Relaxed structures from a DFT study of the aqueous cleavage of the Si-O bond of SiF3-OPO(OH)2 (a cluster model of phosphosilicate glass) by water; 3 further explicit waters

They can include metastable forms and fragments. Learned potentials proposed many of the starting structures.

The reactants' complex (3 F, 10 H, 8 O, 1 P and 1 Si atoms, singlet), relaxed in B3LYP-D4 in a continuum of water:
23
pbc="F F F"
O -0.649 -0.327 0.541
P -0.308 1.111 0.271
O -1.459 1.917 -0.41
O 0.231 1.931 1.408
O 0.856 1.086 -0.887
Si 1.778 -0.036 -1.549
F 0.957 -1.097 -2.386
F 2.616 -0.841 -0.475
F 2.801 0.652 -2.537
O -2.051 -1.725 -1.349
O 0.979 -1.533 2.333
O 1.707 0.767 3.037
O -2.59 0.722 -2.383
H -1.932 1.459 -1.199
H 1.111 1.319 2.353
H -1.504 -1.3 -0.644
H -1.418 -2.214 -1.896
H 0.472 -2.005 3.011
H 0.315 -1.214 1.665
H 1.475 -0.236 2.823
H 2.643 0.915 2.813
H -3.546 0.878 -2.428
H -2.484 -0.228 -2.111

The products' complex (3 F, 10 H, 8 O, 1 P and 1 Si atoms, singlet), relaxed in B3LYP-D4 in a continuum of water:
23
pbc="F F F"
O -2.796 -1.084 1.764
P -1.365 -0.715 1.203
O -0.446 -0.546 2.453
O -1.648 0.677 0.566
O -0.836 -1.725 0.232
Si -0.898 0.092 -2.842
F -0.593 -0.136 -4.383
F -2.443 -0.205 -2.625
F -0.697 1.649 -2.598
O 2.12 0.483 -0.485
O 2.057 -0.652 1.997
O 0.052 -0.813 -1.949
O 0.298 2.297 0.44
H 0.571 -0.618 2.276
H -0.856 1.349 0.536
H 2.937 0.707 -0.956
H -2.89 -1.999 2.083
H 2.173 -0.296 1.08
H 2.382 -1.566 1.965
H -0.295 -1.23 -1.071
H 1.563 -0.011 -1.122
H 0.562 2.6 1.323
H 1.05 1.743 0.113

An intermediate (3 F, 10 H, 8 O, 1 P and 1 Si atoms, singlet), relaxed in B3LYP-D4 in a continuum of water:
23
pbc="F F F"
O -1.328 -1.823 0.367
P -1.163 -1.036 -0.884
O -0.064 -1.596 -1.865
O -2.508 -1.171 -1.717
O -0.817 0.452 -0.698
Si -1.441 1.903 0.089
F -2.647 1.045 0.777
F -2.005 3.305 0.84
F -1.759 2.544 -1.375
O 1.836 0.241 1.117
O 2.404 -0.801 -1.252
O 0.554 -1.605 2.252
O 0.063 2.082 0.799
H -0.2 -1.727 1.612
H -2.521 -0.696 -2.566
H 3.056 -1.521 -1.207
H 2.095 -0.128 0.218
H 2.764 -0.164 -1.893
H 0.877 -1.322 -1.658
H 1.328 -0.522 1.627
H 0.152 -1.31 3.085
H 0.166 2.861 1.368
H 1.159 0.986 0.962

An intermediate (3 F, 10 H, 8 O, 1 P and 1 Si atoms, singlet), relaxed in B3LYP-D4 in a continuum of water:
23
pbc="F F F"
O -0.006 -1.688 -1.743
P 0.241 -0.246 -1.507
O 1.182 0.401 -2.566
O -1.054 0.648 -1.524
O 0.947 0.016 -0.128
Si 0.832 0.51 1.443
F 1.674 -0.342 2.524
F -0.202 1.685 1.851
F 2.077 1.611 1.26
O -0.132 -2.964 0.709
O -0.564 -0.661 1.765
O 2.599 2.29 -1.517
O -2.77 0.02 0.415
H 1.734 1.189 -2.212
H -1.773 0.394 -0.874
H -0.113 -2.667 -0.233
H -0.881 -3.576 0.777
H -0.406 -1.622 1.439
H -1.445 -0.393 1.375
H 2.272 3.186 -1.696
H 2.487 2.164 -0.555
H -3.315 0.757 0.737
H -3.386 -0.715 0.259
